Relaxed structures: Fm-3m Co2FeAl(110) on Pnma LaInO3(100)

2 cells of Co2FeAl(110) on 1 of LaInO3(100), with [001] along [001]; the film is strained by +3.1% and +1.4% in the plane and −2.5% along its normal. The learned potential PET-MAD placed the film on the substrate, for up to three pairs of terminations. DFT then relaxed up to 6 Å on each side of the interface, with the rest of the substrate held and the rest of the film rigid, and the same atoms of each slab alone.

The interface (12 Al, 24 Co, 12 Fe, 14 In, 14 La and 42 O atoms), relaxed in r2SCAN+rVV10:
118
Lattice="5.7234 0 0 0 8.2268 0 0 0 44.8" pbc="T T F"
O 3.78 0.142 6.934
O 3.778 3.973 6.933
O 0.653 2.057 7.527
La 3.011 6.172 7.593
In 5.638 0.11 7.875
In 5.637 4.004 7.875
La 2.931 2.059 7.998
O 5.314 6.168 7.968
O 1.694 4.598 8.941
O 1.693 7.744 8.941
O 4.659 0.428 9.728
O 4.656 3.676 9.724
La 0.122 6.171 10.421
O 2.215 2.056 10.46
In 2.838 0.021 10.759
In 2.838 4.093 10.76
O 3.464 6.17 10.93
La 5.637 2.055 11.135
O 1.121 4.61 11.96
O 1.121 7.731 11.96
O 3.982 0.496 12.572
O 3.982 3.617 12.572
La 2.772 6.17 13.433
O 0.654 2.057 13.481
In 0 0 13.751
In 0 4.113 13.751
O 5.069 6.17 14.022
La 2.951 2.057 14.07
O 1.741 4.61 14.931
O 1.741 7.731 14.931
O 4.603 0.496 15.543
O 4.603 3.617 15.543
La 0.089 6.17 16.404
O 2.208 2.057 16.451
In 2.862 0 16.722
In 2.862 4.113 16.722
La 5.634 2.057 17.04
O 3.516 6.17 16.992
O 1.121 4.61 17.901
O 1.121 7.731 17.901
O 3.982 0.496 18.513
O 3.982 3.617 18.513
O 0.654 2.057 19.422
La 2.772 6.17 19.374
In 0 0 19.692
In 0 4.113 19.692
La 2.951 2.057 20.01
O 5.069 6.17 19.962
O 1.741 4.61 20.871
O 1.741 7.731 20.871
O 4.602 0.513 21.429
O 4.61 3.595 21.428
O 2.301 2.069 22.534
La 0.095 6.15 22.549
In 2.915 4.146 22.577
In 2.899 8.216 22.577
O 3.487 6.18 22.79
La 5.656 2.038 22.92
O 1.379 4.553 24.029
O 1.302 7.784 23.957
O 4.205 3.644 24.249
O 4.127 0.472 24.307
O 5.144 6.153 25.099
La 2.875 6.246 25.189
O 0.55 2.026 25.253
La 2.823 2.133 25.372
In 5.708 4.156 25.726
In 5.703 8.16 25.724
O 2.788 0.124 26.913
O 2.803 4.39 26.91
Co 5.552 2.62 28.085
Co 5.559 6.728 28.108
Al 4.093 0.53 28.197
Al 4.1 4.649 28.22
Co 2.633 6.713 28.244
Fe 1.228 0.513 28.27
Co 2.637 2.631 28.27
Fe 1.227 4.642 28.265
Co 5.526 0.543 30.164
Co 2.644 0.552 30.17
Al 1.201 2.597 30.205
Fe 4.098 2.596 30.171
Co 2.642 4.665 30.177
Co 5.527 4.659 30.168
Al 1.21 6.709 30.206
Fe 4.094 6.711 30.164
Fe 1.225 0.535 32.174
Al 4.088 0.53 32.162
Co 2.664 2.589 32.16
Co 5.509 2.588 32.163
Fe 1.225 4.649 32.176
Al 4.089 4.644 32.163
Co 2.665 6.703 32.161
Co 5.51 6.701 32.162
Co 2.655 0.526 34.146
Co 5.517 0.526 34.146
Al 1.224 2.583 34.146
Fe 4.086 2.583 34.146
Co 2.655 4.64 34.146
Co 5.517 4.64 34.146
Al 1.224 6.697 34.146
Fe 4.086 6.697 34.146
Fe 1.224 0.526 36.093
Al 4.086 0.526 36.093
Co 2.655 2.583 36.093
Co 5.517 2.583 36.093
Fe 1.224 4.64 36.093
Al 4.086 4.64 36.093
Co 2.655 6.697 36.093
Co 5.517 6.697 36.093
Co 2.655 0.526 38.039
Co 5.517 0.526 38.039
Al 1.224 2.583 38.039
Fe 4.086 2.583 38.039
Co 2.655 4.64 38.039
Co 5.517 4.64 38.039
Al 1.224 6.697 38.039
Fe 4.086 6.697 38.039

The strained slab of Fm-3m Co2FeAl(110) alone (12 Al, 24 Co and 12 Fe atoms), relaxed in r2SCAN+rVV10:
48
Lattice="5.7234 0 0 0 8.2268 0 0 0 23.04" pbc="T T F"
Al 4.127 0.653 6.542
Al 4.127 4.766 6.542
Co 2.697 2.71 6.573
Co 5.557 2.71 6.573
Co 2.697 6.823 6.573
Co 5.557 6.823 6.573
Fe 1.266 0.653 6.666
Fe 1.266 4.766 6.666
Co 2.694 0.653 8.541
Co 5.561 0.653 8.541
Fe 4.127 2.709 8.524
Co 2.694 4.766 8.541
Co 5.561 4.766 8.541
Fe 4.127 6.823 8.524
Al 1.266 2.709 8.556
Al 1.266 6.823 8.556
Fe 1.266 0.652 10.524
Al 4.127 0.652 10.524
Co 2.701 2.709 10.517
Co 5.554 2.709 10.517
Fe 1.266 4.766 10.524
Al 4.127 4.766 10.524
Co 2.701 6.822 10.517
Co 5.554 6.822 10.517
Co 2.697 0.652 12.493
Co 5.558 0.652 12.493
Al 1.266 2.708 12.493
Fe 4.127 2.708 12.493
Co 2.697 4.765 12.493
Co 5.558 4.765 12.493
Al 1.266 6.822 12.493
Fe 4.127 6.822 12.493
Fe 1.266 0.652 14.439
Al 4.127 0.652 14.439
Co 2.697 2.708 14.439
Co 5.558 2.708 14.439
Fe 1.266 4.765 14.439
Al 4.127 4.765 14.439
Co 2.697 6.822 14.439
Co 5.558 6.822 14.439
Co 2.697 0.652 16.385
Co 5.558 0.652 16.385
Al 1.266 2.708 16.385
Fe 4.127 2.708 16.385
Co 2.697 4.765 16.385
Co 5.558 4.765 16.385
Al 1.266 6.822 16.385
Fe 4.127 6.822 16.385
